Relaxed crystal structures

HgAu2SiSe2S2 (C2), relaxed in r2SCAN:
{"group": "C2", "cell": {"a": 12.145, "b": 5.961, "c": 6.448, "beta": 117.91}, "sites": [["Au", "4c", 0.2565, 0, 0.4401], ["Hg", "2a", 0, 0.7962, 0], ["Si", "2b", 0, 0.0377, 0.5], ["Se", "4c", 0.1378, 0.8254, 0.8082], ["S", "4c", 0.0872, 0.245, 0.3411]]}

CuCdAuSiSe2S2 (P21), relaxed in r2SCAN:
{"group": "P2_1", "cell": {"a": 12.423, "b": 5.768, "c": 5.508, "beta": 114.41}, "sites": [["Au", "2a", 0.115, 0, 0.3859], ["Cu", "2a", 0.499, 0.493, 0.2774], ["Cd", "2a", 0.2613, 0.999, 0.0337], ["Si", "2a", 0.2703, 0.5127, 0.5327], ["Se", "2a", 0.3928, 0.2739, 0.8666], ["Se", "2a", 0.1356, 0.3354, 0.1473], ["S", "2a", 0.3876, 0.7222, 0.4234], ["S", "2a", 0.1516, 0.6868, 0.6686]]}

CuZnAuSiSe2S2 (P21), relaxed in r2SCAN:
{"group": "P2_1", "cell": {"a": 12.548, "b": 5.505, "c": 5.391, "beta": 114.22}, "sites": [["Au", "2a", 0.1044, 0, 0.3749], ["Cu", "2a", 0.4946, 0.5001, 0.2749], ["Zn", "2a", 0.2626, 0.9972, 0.0247], ["Si", "2a", 0.2696, 0.515, 0.5281], ["Se", "2a", 0.3877, 0.2616, 0.8716], ["Se", "2a", 0.1423, 0.3251, 0.1288], ["S", "2a", 0.3809, 0.7432, 0.4057], ["S", "2a", 0.1566, 0.6931, 0.6874]]}

CuZnAuSiTeSe2S (P21), relaxed in r2SCAN:
{"group": "P2_1", "cell": {"a": 12.964, "b": 5.77, "c": 5.511, "beta": 114.63}, "sites": [["Au", "2a", 0.1071, 0, 0.403], ["Cu", "2a", 0.496, 0.5241, 0.2211], ["Zn", "2a", 0.2442, 0.0303, -0.0115], ["Si", "2a", 0.2539, 0.5094, 0.5226], ["Se", "2a", 0.3751, 0.2768, 0.8674], ["Se", "2a", 0.1289, 0.3148, 0.1389], ["Te", "2a", 0.3801, 0.7705, 0.3943], ["S", "2a", 0.147, 0.6852, 0.6811]]}
